Relaxed structures from a DFT study of HF adsorbed on α-cristobalite SiO2(101) with 4.9 OCH3 per nm²

They can include metastable forms and reference structures, such as a clean host or a free molecule. Learned potentials proposed many of the starting structures, and made any amorphous part.

A slab (C8FH33O64Si32), relaxed in r2SCAN+rVV10 with the first 40 atoms held:
138
Lattice="12.8567 0 0 -2.0524 12.6918 0 0 0 27" pbc="T T F"
H 7.08 2.814 5
H 3.353 5.987 5
H -0.375 9.16 5
H 8.755 12.333 5
H 1.73 0.184 5.474
H 10.859 3.357 5.474
H 7.132 6.53 5.474
H 3.405 9.703 5.474
O 5.86 1.102 6.332
O 2.133 4.275 6.332
O 11.262 7.448 6.332
O 7.535 10.621 6.332
Si 6.589 2.542 6.355
Si 2.862 5.715 6.355
Si -0.866 8.888 6.355
Si 8.264 12.061 6.355
Si 2.254 0.294 6.843
O 9.267 0.518 6.773
Si 11.383 3.467 6.843
O 5.539 3.691 6.773
Si 7.656 6.64 6.843
O 1.812 6.864 6.773
Si 3.929 9.813 6.843
O 10.941 10.037 6.773
O 0 2.816 6.898
O 9.129 5.989 6.898
O 5.402 9.162 6.898
O 1.675 12.335 6.898
Si 5.232 0.017 7.345
O 2.383 1.84 7.29
Si 1.505 3.19 7.345
O 11.512 5.013 7.29
Si 10.634 6.363 7.345
O 7.785 8.186 7.29
Si 6.907 9.536 7.345
O 4.058 11.358 7.29
O 7.806 2.577 7.414
O 4.078 5.75 7.414
O 0.351 8.923 7.414
O 9.48 12.096 7.414
Si 9.105 1.719 7.842
Si 5.376 4.891 7.845
Si 1.65 8.063 7.846
Si 10.777 11.237 7.842
O 10.407 2.675 7.866
O 6.679 5.847 7.865
O 2.952 9.021 7.865
O -0.775 12.191 7.866
O 5.26 0.64 8.843
O 1.526 3.836 8.823
O 10.667 7.002 8.829
O 6.94 10.177 8.828
O 8.917 1.114 9.325
O 5.184 4.285 9.328
O 1.462 7.459 9.33
O 10.564 10.632 9.32
Si 4.71 0.387 10.342
O 0.242 2.136 10.326
Si 0.98 3.574 10.317
O 9.342 5.316 10.308
Si 10.108 6.739 10.319
O 5.621 8.484 10.306
Si 6.387 9.904 10.316
O 1.913 11.647 10.35
O -0.064 4.726 10.739
O 9.08 7.908 10.736
O 5.36 11.076 10.739
Si 9.548 1.288 10.802
O 3.687 1.554 10.774
Si 5.806 4.45 10.812
Si 2.072 7.619 10.819
Si -1.658 10.788 10.796
O 11.015 0.624 10.891
O 7.274 3.785 10.895
O 3.545 6.964 10.911
O -0.195 10.108 10.852
O 9.683 2.845 11.205
O 5.95 6.01 11.207
O 2.202 9.175 11.232
O -1.496 12.344 11.2
Si 12.531 1.001 11.321
Si 8.787 4.186 11.314
Si 5.063 7.356 11.317
Si 1.303 10.514 11.319
O 5.928 0.417 11.414
O 2.217 3.644 11.351
O 11.322 6.779 11.384
O 7.604 9.953 11.377
O 8.559 0.53 11.832
Si 3.49 2.777 11.825
O 4.825 3.695 11.847
Si -0.241 5.921 11.821
O 1.085 6.854 11.841
Si 8.9 9.1 11.818
O 10.22 10.043 11.842
Si 5.196 12.278 11.805
O -0.237 1.569 12.834
O 8.883 4.782 12.816
O 5.181 7.966 12.812
O 1.32 11.113 12.822
O 3.15 2.288 13.322
O -0.524 5.385 13.317
O 8.619 8.572 13.317
O 4.992 11.719 13.328
H 4.051 0.46 13.725
H 0.634 3.703 13.722
H 9.753 6.879 13.739
H 6.164 10.031 13.676
H 1.118 0.351 13.833
H -0.262 10.23 13.845
H 10.002 3.389 13.878
H 6.21 6.54 13.918
C 0.82 10.371 13.935
H 7.012 11.591 13.851
C 0.12 0.775 13.962
C 9.088 3.979 13.975
C 5.314 7.163 13.981
H 1.306 9.393 14
C 6.075 11.059 14.023
C 4.027 1.478 14.11
H 5.04 1.89 14.122
H 8.238 3.311 14.144
C 0.461 4.711 14.101
H 1.407 5.261 14.098
H 4.436 6.525 14.122
C 9.602 7.897 14.103
H 10.556 8.43 14.079
H 10.203 12.659 14.118
H 3.84 11.792 14.449
H 0.12 1.425 14.836
H 9.187 4.651 14.828
H 5.405 7.834 14.834
H 1.049 10.936 14.836
H 3.642 1.462 15.128
H 0.086 4.657 15.123
H 9.238 7.867 15.13
H 5.83 11.08 15.083
F 3.349 11.783 15.265

A slab (C8FH33O64Si32), relaxed in r2SCAN+rVV10 with the first 40 atoms held:
138
Lattice="12.8567 0 0 -2.0524 12.6918 0 0 0 27" pbc="T T F"
H 7.08 2.814 5
H 3.353 5.987 5
H -0.375 9.16 5
H 8.755 12.333 5
H 1.73 0.184 5.474
H 10.859 3.357 5.474
H 7.132 6.53 5.474
H 3.405 9.703 5.474
O 5.86 1.102 6.332
O 2.133 4.275 6.332
O 11.262 7.448 6.332
O 7.535 10.621 6.332
Si 6.589 2.542 6.355
Si 2.862 5.715 6.355
Si -0.866 8.888 6.355
Si 8.264 12.061 6.355
Si 2.254 0.294 6.843
O 9.267 0.518 6.773
Si 11.383 3.467 6.843
O 5.539 3.691 6.773
Si 7.656 6.64 6.843
O 1.812 6.864 6.773
Si 3.929 9.813 6.843
O 10.941 10.037 6.773
O 0 2.816 6.898
O 9.129 5.989 6.898
O 5.402 9.162 6.898
O 1.675 12.335 6.898
Si 5.232 0.017 7.345
O 2.383 1.84 7.29
Si 1.505 3.19 7.345
O 11.512 5.013 7.29
Si 10.634 6.363 7.345
O 7.785 8.186 7.29
Si 6.907 9.536 7.345
O 4.058 11.358 7.29
O 7.806 2.577 7.414
O 4.078 5.75 7.414
O 0.351 8.923 7.414
O 9.48 12.096 7.414
Si 9.106 1.719 7.842
Si 5.376 4.891 7.846
Si 1.649 8.063 7.846
Si 10.777 11.237 7.842
O 10.407 2.675 7.866
O 6.679 5.847 7.865
O 2.952 9.021 7.865
O -0.775 12.191 7.866
O 5.26 0.639 8.844
O 1.526 3.834 8.824
O 10.667 7.002 8.829
O 6.941 10.177 8.828
O 8.918 1.113 9.326
O 5.185 4.286 9.329
O 1.457 7.459 9.328
O 10.562 10.632 9.321
Si 4.71 0.383 10.341
O 0.242 2.131 10.323
Si 0.98 3.569 10.317
O 9.345 5.314 10.307
Si 10.11 6.736 10.319
O 5.627 8.48 10.306
Si 6.39 9.903 10.317
O 1.915 11.642 10.348
O -0.065 4.721 10.74
O 9.081 7.904 10.738
O 5.361 11.072 10.742
Si 9.548 1.287 10.803
O 3.685 1.548 10.775
Si 5.805 4.45 10.814
Si 2.072 7.615 10.816
O -0.195 10.106 10.849
Si -1.658 10.785 10.796
O 11.015 0.622 10.896
O 7.275 3.786 10.896
O 3.545 6.96 10.898
O 9.683 2.843 11.206
O 5.946 6.009 11.215
O 2.202 9.171 11.231
O -1.496 12.341 11.202
Si 12.532 0.999 11.322
Si 8.788 4.185 11.315
Si 5.059 7.356 11.314
Si 1.303 10.51 11.317
O 5.927 0.412 11.414
O 2.215 3.638 11.352
O 11.325 6.777 11.382
O 7.607 9.951 11.376
O 8.557 0.529 11.831
Si 3.49 2.772 11.825
O 4.825 3.691 11.846
Si -0.239 5.918 11.821
O 1.088 6.848 11.84
Si 8.901 9.096 11.819
O 10.222 10.038 11.842
Si 5.195 12.275 11.806
O -0.232 1.57 12.834
O 8.886 4.781 12.816
O 5.159 7.972 12.807
O 1.318 11.109 12.82
O 3.154 2.282 13.323
O -0.524 5.383 13.317
O 8.616 8.568 13.318
O 4.993 11.718 13.33
H 4.06 0.456 13.715
H 0.661 3.716 13.71
H 9.766 6.882 13.725
H 6.152 10.021 13.678
H 1.13 0.342 13.813
H -0.27 10.222 13.831
H 7.017 11.574 13.833
H 10.031 3.419 13.888
C 0.811 10.368 13.93
C 0.143 0.786 13.963
C 9.097 3.98 13.974
H 4.378 6.474 14.032
H 6.157 6.599 14
C 5.224 7.167 13.98
H 1.3 9.392 14.003
C 6.077 11.052 14.019
C 4.033 1.472 14.106
H 5.045 1.887 14.119
H 8.267 3.284 14.127
C 0.46 4.712 14.105
H 1.392 5.282 14.133
C 9.594 7.89 14.107
H 10.54 8.437 14.113
H 10.217 12.685 14.15
H 3.835 11.762 14.445
H 0.18 1.448 14.827
H 9.161 4.649 14.832
H 5.187 7.833 14.841
H 1.029 10.936 14.832
H 3.65 1.449 15.125
H 0.066 4.628 15.118
H 9.21 7.833 15.126
H 5.843 11.082 15.081
F 3.339 11.733 15.258

A slab (C8FH33O64Si32), relaxed in r2SCAN+rVV10 with the first 40 atoms held:
138
Lattice="12.8567 0 0 -2.0524 12.6918 0 0 0 27" pbc="T T F"
H 7.08 2.814 5
H 3.353 5.987 5
H -0.375 9.16 5
H 8.755 12.333 5
H 1.73 0.184 5.474
H 10.859 3.357 5.474
H 7.132 6.53 5.474
H 3.405 9.703 5.474
O 5.86 1.102 6.332
O 2.133 4.275 6.332
O 11.262 7.448 6.332
O 7.535 10.621 6.332
Si 6.589 2.542 6.355
Si 2.862 5.715 6.355
Si -0.866 8.888 6.355
Si 8.264 12.061 6.355
Si 2.254 0.294 6.843
O 9.267 0.518 6.773
Si 11.383 3.467 6.843
O 5.539 3.691 6.773
Si 7.656 6.64 6.843
O 1.812 6.864 6.773
Si 3.929 9.813 6.843
O 10.941 10.037 6.773
O 0 2.816 6.898
O 9.129 5.989 6.898
O 5.402 9.162 6.898
O 1.675 12.335 6.898
Si 5.232 0.017 7.345
O 2.383 1.84 7.29
Si 1.505 3.19 7.345
O 11.512 5.013 7.29
Si 10.634 6.363 7.345
O 7.785 8.186 7.29
Si 6.907 9.536 7.345
O 4.058 11.358 7.29
O 7.806 2.577 7.414
O 4.078 5.75 7.414
O 0.351 8.923 7.414
O 9.48 12.096 7.414
Si 9.102 1.718 7.842
Si 5.378 4.892 7.842
Si 1.649 8.064 7.846
Si 10.778 11.236 7.846
O 10.408 2.672 7.867
O 6.679 5.848 7.865
O 2.952 9.02 7.865
O -0.776 12.194 7.865
O 5.266 0.658 8.828
O 1.533 3.812 8.844
O 10.655 7.007 8.824
O 6.94 10.175 8.829
O 8.888 1.112 9.321
O 5.191 4.286 9.325
O 1.459 7.46 9.329
O 10.586 10.632 9.328
Si 4.716 0.384 10.317
O 0.24 2.123 10.347
Si 0.983 3.556 10.341
O 9.371 5.304 10.323
Si 10.109 6.742 10.317
O 5.618 8.487 10.308
Si 6.383 9.91 10.319
O 1.901 11.653 10.305
O 3.687 1.553 10.742
O 9.064 7.893 10.741
O 5.354 11.078 10.738
O 10.988 0.587 10.849
Si 9.525 1.266 10.796
Si 5.822 4.459 10.803
O -0.042 4.721 10.775
Si 2.079 7.624 10.814
Si -1.655 10.788 10.815
O 7.288 3.795 10.895
O 3.548 6.96 10.898
O -0.182 10.132 10.897
O 9.687 2.822 11.202
O 5.957 6.016 11.205
O 2.219 9.182 11.217
O -1.525 12.343 11.23
Si 12.486 0.991 11.317
Si 8.805 4.171 11.322
Si 5.062 7.358 11.316
Si 1.332 10.529 11.313
O 5.933 0.433 11.376
O 2.2 3.586 11.414
O 11.345 6.811 11.352
O 7.598 9.95 11.382
O 8.548 0.519 11.843
Si 3.521 2.756 11.806
O 4.83 3.701 11.831
Si -0.238 5.945 11.825
O 1.098 6.863 11.846
Si 8.891 9.091 11.821
O 10.218 10.02 11.84
Si 5.175 12.27 11.819
O 12.502 1.589 12.82
O 8.897 4.742 12.833
O 5.162 7.952 12.818
O 1.429 11.147 12.806
O 3.318 2.199 13.33
O -0.574 5.455 13.323
O 8.606 8.556 13.317
O 4.89 11.742 13.318
H 4.477 0.502 13.678
H 0.332 3.629 13.715
H 9.792 6.889 13.708
H 6.04 10.056 13.726
H 10.92 0.693 13.831
H 5.342 2.054 13.833
H 10.255 3.51 13.812
C 11.999 0.846 13.931
H 6.327 6.598 13.88
C 4.402 1.533 14.019
C 9.27 3.958 13.963
C 5.389 7.15 13.973
H 0.636 9.653 14.028
H 2.416 9.772 14.007
C 1.485 10.343 13.98
H 10.443 12.566 14.005
C 0.304 4.644 14.106
H 1.316 5.059 14.121
H 4.566 6.447 14.13
C 9.589 7.885 14.105
H 10.522 8.456 14.134
C 5.868 11.064 14.107
H 6.814 11.611 14.113
H 8.536 3.17 14.152
H 2.162 2.245 14.445
H 12.213 1.416 14.832
H 9.312 4.622 14.826
H 5.453 7.819 14.831
H 1.446 11.011 14.841
H 4.168 1.563 15.081
H -0.08 4.622 15.125
H 9.195 7.799 15.118
H 5.484 11.007 15.126
F 1.666 2.217 15.258

A slab (C8FH33O64Si32), relaxed in r2SCAN+rVV10 with the first 40 atoms held:
138
Lattice="12.8567 0 0 -2.0524 12.6918 0 0 0 27" pbc="T T F"
H 7.08 2.814 5
H 3.353 5.987 5
H -0.375 9.16 5
H 8.755 12.333 5
H 1.73 0.184 5.474
H 10.859 3.357 5.474
H 7.132 6.53 5.474
H 3.405 9.703 5.474
O 5.86 1.102 6.332
O 2.133 4.275 6.332
O 11.262 7.448 6.332
O 7.535 10.621 6.332
Si 6.589 2.542 6.355
Si 2.862 5.715 6.355
Si -0.866 8.888 6.355
Si 8.264 12.061 6.355
Si 2.254 0.294 6.843
O 9.267 0.518 6.773
Si 11.383 3.467 6.843
O 5.539 3.691 6.773
Si 7.656 6.64 6.843
O 1.812 6.864 6.773
Si 3.929 9.813 6.843
O 10.941 10.037 6.773
O 0 2.816 6.898
O 9.129 5.989 6.898
O 5.402 9.162 6.898
O 1.675 12.335 6.898
Si 5.232 0.017 7.345
O 2.383 1.84 7.29
Si 1.505 3.19 7.345
O 11.512 5.013 7.29
Si 10.634 6.363 7.345
O 7.785 8.186 7.29
Si 6.907 9.536 7.345
O 4.058 11.358 7.29
O 7.806 2.577 7.414
O 4.078 5.75 7.414
O 0.351 8.923 7.414
O 9.48 12.096 7.414
Si 9.106 1.719 7.842
Si 5.377 4.891 7.846
Si 1.649 8.063 7.846
Si 10.777 11.237 7.842
O 10.407 2.675 7.866
O 6.679 5.848 7.865
O 2.952 9.021 7.865
O -0.775 12.191 7.866
O 5.26 0.639 8.844
O 1.527 3.835 8.824
O 10.667 7.002 8.829
O 6.941 10.177 8.828
O 8.918 1.113 9.325
O 5.187 4.286 9.329
O 1.459 7.459 9.329
O 10.563 10.632 9.321
Si 4.709 0.385 10.341
O 0.241 2.133 10.323
Si 0.979 3.571 10.317
O 9.343 5.316 10.308
Si 10.109 6.738 10.319
O 5.625 8.483 10.307
Si 6.389 9.904 10.317
O 1.914 11.644 10.349
O -0.065 4.723 10.739
O 9.081 7.907 10.737
O 5.362 11.075 10.741
Si 9.549 1.288 10.802
O 3.686 1.551 10.774
Si 5.807 4.451 10.814
Si 2.072 7.617 10.817
O -0.195 10.107 10.849
Si -1.657 10.787 10.796
O 11.015 0.622 10.895
O 7.276 3.787 10.899
O 3.545 6.961 10.902
O 9.686 2.845 11.202
O 5.948 6.011 11.212
O 2.202 9.172 11.231
O -1.495 12.343 11.201
Si 12.532 1 11.322
Si 8.79 4.185 11.316
Si 5.06 7.357 11.316
Si 1.303 10.511 11.317
O 5.927 0.415 11.415
O 2.215 3.64 11.352
O 11.324 6.778 11.382
O 7.606 9.953 11.376
O 8.557 0.532 11.831
Si 3.49 2.774 11.825
O 4.824 3.694 11.846
Si -0.24 5.919 11.82
O 1.087 6.85 11.84
Si 8.901 9.099 11.819
O 10.222 10.041 11.843
Si 5.196 12.277 11.805
O -0.233 1.571 12.833
O 8.892 4.777 12.818
O 5.165 7.97 12.81
O 1.318 11.109 12.821
O 3.153 2.284 13.322
O -0.525 5.383 13.315
O 8.616 8.57 13.317
O 4.993 11.72 13.329
H 4.059 0.457 13.716
H 0.663 3.718 13.707
H 9.765 6.883 13.724
H 6.155 10.024 13.677
H 1.128 0.339 13.81
H -0.268 10.221 13.833
H 7.017 11.578 13.834
H 10.085 3.438 13.868
C 0.813 10.365 13.931
C 0.143 0.787 13.962
C 9.14 3.976 13.971
H 4.426 6.458 14.044
H 6.202 6.61 13.985
C 5.26 7.163 13.98
H 1.302 9.389 14
C 6.077 11.055 14.018
C 4.032 1.473 14.105
H 5.045 1.887 14.118
H 8.328 3.262 14.134
C 0.459 4.713 14.104
H 1.391 5.285 14.134
C 9.593 7.89 14.106
H 10.541 8.437 14.111
H 10.214 12.69 14.153
H 3.835 11.764 14.444
H 0.186 1.451 14.825
H 9.203 4.644 14.829
H 5.226 7.828 14.843
H 1.033 10.931 14.833
H 3.65 1.452 15.124
H 0.064 4.627 15.117
H 9.211 7.834 15.125
H 5.843 11.084 15.08
F 3.339 11.736 15.257

A slab (C8FH33O64Si32), relaxed in r2SCAN+rVV10 with the first 40 atoms held:
138
Lattice="12.8567 0 0 -2.0524 12.6918 0 0 0 27" pbc="T T F"
H 7.08 2.814 5
H 3.353 5.987 5
H -0.375 9.16 5
H 8.755 12.333 5
H 1.73 0.184 5.474
H 10.859 3.357 5.474
H 7.132 6.53 5.474
H 3.405 9.703 5.474
O 5.86 1.102 6.332
O 2.133 4.275 6.332
O 11.262 7.448 6.332
O 7.535 10.621 6.332
Si 6.589 2.542 6.355
Si 2.862 5.715 6.355
Si -0.866 8.888 6.355
Si 8.264 12.061 6.355
Si 2.254 0.294 6.843
O 9.267 0.518 6.773
Si 11.383 3.467 6.843
O 5.539 3.691 6.773
Si 7.656 6.64 6.843
O 1.812 6.864 6.773
Si 3.929 9.813 6.843
O 10.941 10.037 6.773
O 0 2.816 6.898
O 9.129 5.989 6.898
O 5.402 9.162 6.898
O 1.675 12.335 6.898
Si 5.232 0.017 7.345
O 2.383 1.84 7.29
Si 1.505 3.19 7.345
O 11.512 5.013 7.29
Si 10.634 6.363 7.345
O 7.785 8.186 7.29
Si 6.907 9.536 7.345
O 4.058 11.358 7.29
O 7.806 2.577 7.414
O 4.078 5.75 7.414
O 0.351 8.923 7.414
O 9.48 12.096 7.414
Si 9.106 1.719 7.842
Si 5.376 4.891 7.846
Si 1.649 8.063 7.846
Si 10.777 11.237 7.842
O 10.407 2.675 7.866
O 6.679 5.848 7.865
O 2.951 9.021 7.865
O -0.775 12.191 7.866
O 5.26 0.639 8.843
O 1.526 3.834 8.824
O 10.667 7.002 8.829
O 6.941 10.178 8.828
O 8.919 1.114 9.326
O 5.186 4.285 9.328
O 1.46 7.459 9.329
O 10.562 10.632 9.321
Si 4.708 0.387 10.341
O 0.24 2.135 10.327
Si 0.979 3.572 10.318
O 9.342 5.318 10.308
Si 10.108 6.74 10.319
O 5.622 8.486 10.306
Si 6.388 9.906 10.316
O 1.91 11.647 10.349
O -0.065 4.726 10.738
O 9.081 7.909 10.735
O 5.362 11.078 10.74
Si 9.549 1.29 10.803
O 3.686 1.555 10.773
Si 5.806 4.453 10.813
Si 2.072 7.619 10.817
Si -1.658 10.787 10.796
O 11.014 0.624 10.899
O 7.275 3.787 10.899
O 3.545 6.963 10.905
O -0.196 10.107 10.85
O 9.685 2.847 11.203
O 5.949 6.013 11.209
O 2.202 9.175 11.229
O -1.495 12.343 11.199
Si 12.532 1 11.324
Si 8.788 4.187 11.316
Si 5.061 7.358 11.316
Si 1.302 10.513 11.318
O 5.925 0.416 11.415
O 2.214 3.643 11.352
O 11.323 6.78 11.383
O 7.605 9.954 11.376
O 8.555 0.535 11.832
Si 3.489 2.777 11.825
O 4.824 3.697 11.846
Si -0.24 5.922 11.82
O 1.086 6.853 11.84
Si 8.9 9.1 11.818
O 10.22 10.042 11.843
Si 5.195 12.28 11.805
O -0.231 1.567 12.838
O 8.889 4.781 12.818
O 5.17 7.968 12.811
O 1.317 11.11 12.822
O 3.153 2.286 13.322
O -0.526 5.384 13.315
O 8.616 8.569 13.316
O 4.993 11.721 13.329
H 4.056 0.458 13.715
H 0.662 3.719 13.707
H 9.769 6.886 13.727
H 6.153 10.026 13.68
H 1.129 0.321 13.8
H -0.257 10.2 13.833
H 7.017 11.579 13.83
H 10.066 3.434 13.875
C 0.821 10.362 13.933
C 0.151 0.78 13.963
C 9.125 3.979 13.972
H 6.262 6.635 13.967
C 5.305 7.161 13.978
H 1.325 9.395 14.006
C 6.078 11.058 14.018
C 4.032 1.475 14.105
H 5.045 1.888 14.117
H 8.307 3.271 14.132
C 0.458 4.714 14.104
H 1.39 5.286 14.133
H 4.491 6.433 14.051
C 9.595 7.894 14.106
H 10.541 8.443 14.11
H 12.268 0 14.165
H 3.837 11.769 14.446
H 0.212 1.445 14.824
H 9.187 4.648 14.83
H 5.266 7.822 14.843
H 1.03 10.935 14.834
H 3.649 1.455 15.124
H 0.063 4.628 15.116
H 9.213 7.84 15.125
H 5.845 11.091 15.081
F 3.341 11.743 15.259

A slab (C8H32O64Si32), relaxed in r2SCAN+rVV10 with the first 40 atoms held:
136
Lattice="12.8567 0 0 -2.0524 12.6918 0 0 0 27" pbc="T T F"
H 7.08 2.814 5
H 3.353 5.987 5
H -0.375 9.16 5
H 8.755 12.333 5
H 1.73 0.184 5.474
H 10.859 3.357 5.474
H 7.132 6.53 5.474
H 3.405 9.703 5.474
O 5.86 1.102 6.332
O 2.133 4.275 6.332
O 11.262 7.448 6.332
O 7.535 10.621 6.332
Si 6.589 2.542 6.355
Si 2.862 5.715 6.355
Si -0.866 8.888 6.355
Si 8.264 12.061 6.355
Si 2.254 0.294 6.843
O 9.267 0.518 6.773
Si 11.383 3.467 6.843
O 5.539 3.691 6.773
Si 7.656 6.64 6.843
O 1.812 6.864 6.773
Si 3.929 9.813 6.843
O 10.941 10.037 6.773
O 0 2.816 6.898
O 9.129 5.989 6.898
O 5.402 9.162 6.898
O 1.675 12.335 6.898
Si 5.232 0.017 7.345
O 2.383 1.84 7.29
Si 1.505 3.19 7.345
O 11.512 5.013 7.29
Si 10.634 6.363 7.345
O 7.785 8.186 7.29
Si 6.907 9.536 7.345
O 4.058 11.358 7.29
O 7.806 2.577 7.414
O 4.078 5.75 7.414
O 0.351 8.923 7.414
O 9.48 12.096 7.414
Si 9.104 1.718 7.844
Si 5.377 4.891 7.844
Si 1.65 8.064 7.844
Si 10.779 11.237 7.844
O 10.407 2.674 7.865
O 6.679 5.848 7.865
O 2.952 9.02 7.865
O -0.775 12.194 7.865
O 5.26 0.653 8.831
O 1.533 3.827 8.831
O 10.661 7 8.831
O 6.934 10.173 8.831
O 8.91 1.115 9.327
O 5.183 4.288 9.327
O 1.456 7.461 9.327
O 10.586 10.635 9.328
Si 4.69 0.406 10.319
O 0.189 2.16 10.319
Si 0.963 3.579 10.319
O 9.318 5.333 10.319
Si 10.092 6.752 10.319
O 5.591 8.506 10.319
Si 6.365 9.925 10.319
O 1.863 11.679 10.319
O 3.67 1.586 10.724
O -0.057 4.759 10.725
O 9.072 7.932 10.725
O 5.345 11.105 10.725
Si 9.519 1.291 10.814
Si 5.792 4.465 10.814
Si 2.064 7.637 10.814
Si -1.663 10.811 10.815
O 10.984 0.623 10.918
O 7.257 3.797 10.919
O 3.53 6.969 10.918
O -0.198 10.143 10.92
O 9.667 2.853 11.2
O 5.94 6.026 11.201
O 2.212 9.199 11.2
O -1.515 12.373 11.202
Si 12.5 1.022 11.322
Si 8.774 4.194 11.323
Si 5.046 7.367 11.322
Si 1.32 10.54 11.323
O 5.902 0.444 11.387
O 2.175 3.616 11.387
O 11.304 6.789 11.387
O 7.577 9.962 11.387
O 8.521 0.549 11.844
Si 3.48 2.772 11.814
O 4.793 3.722 11.844
Si -0.247 5.945 11.814
O 1.066 6.895 11.844
Si 8.882 9.118 11.814
O 10.195 10.068 11.844
Si 5.155 12.291 11.814
O -0.249 1.609 12.829
O 8.884 4.778 12.83
O 5.155 7.954 12.829
O 1.431 11.124 12.83
O 3.205 2.222 13.308
O -0.523 5.396 13.308
O 8.606 8.569 13.308
O 4.879 11.742 13.308
H 4.383 0.558 13.722
H 0.654 3.73 13.722
H 9.782 6.902 13.722
H 6.056 10.076 13.722
H 2.677 9.811 13.849
H 0.986 0.297 13.864
H 10.132 3.469 13.853
H 6.396 6.642 13.857
C 0.023 0.802 13.97
C 9.169 3.972 13.969
C 5.435 7.148 13.97
C 1.718 10.319 13.969
H 12.093 0.057 14.122
C 4.197 1.566 14.095
H 5.136 2.128 14.091
H 8.385 3.225 14.127
C 0.469 4.738 14.096
H 1.407 5.3 14.092
H 4.649 6.404 14.128
C 9.598 7.911 14.095
H 10.537 8.471 14.09
H 0.931 9.576 14.133
C 5.87 11.084 14.096
H 6.809 11.646 14.092
H 0.06 1.461 14.838
H 9.213 4.631 14.836
H 5.479 7.808 14.836
H 1.77 10.979 14.835
H 3.822 1.511 15.118
H 0.092 4.684 15.118
H 9.223 7.857 15.118
H 5.494 11.029 15.118
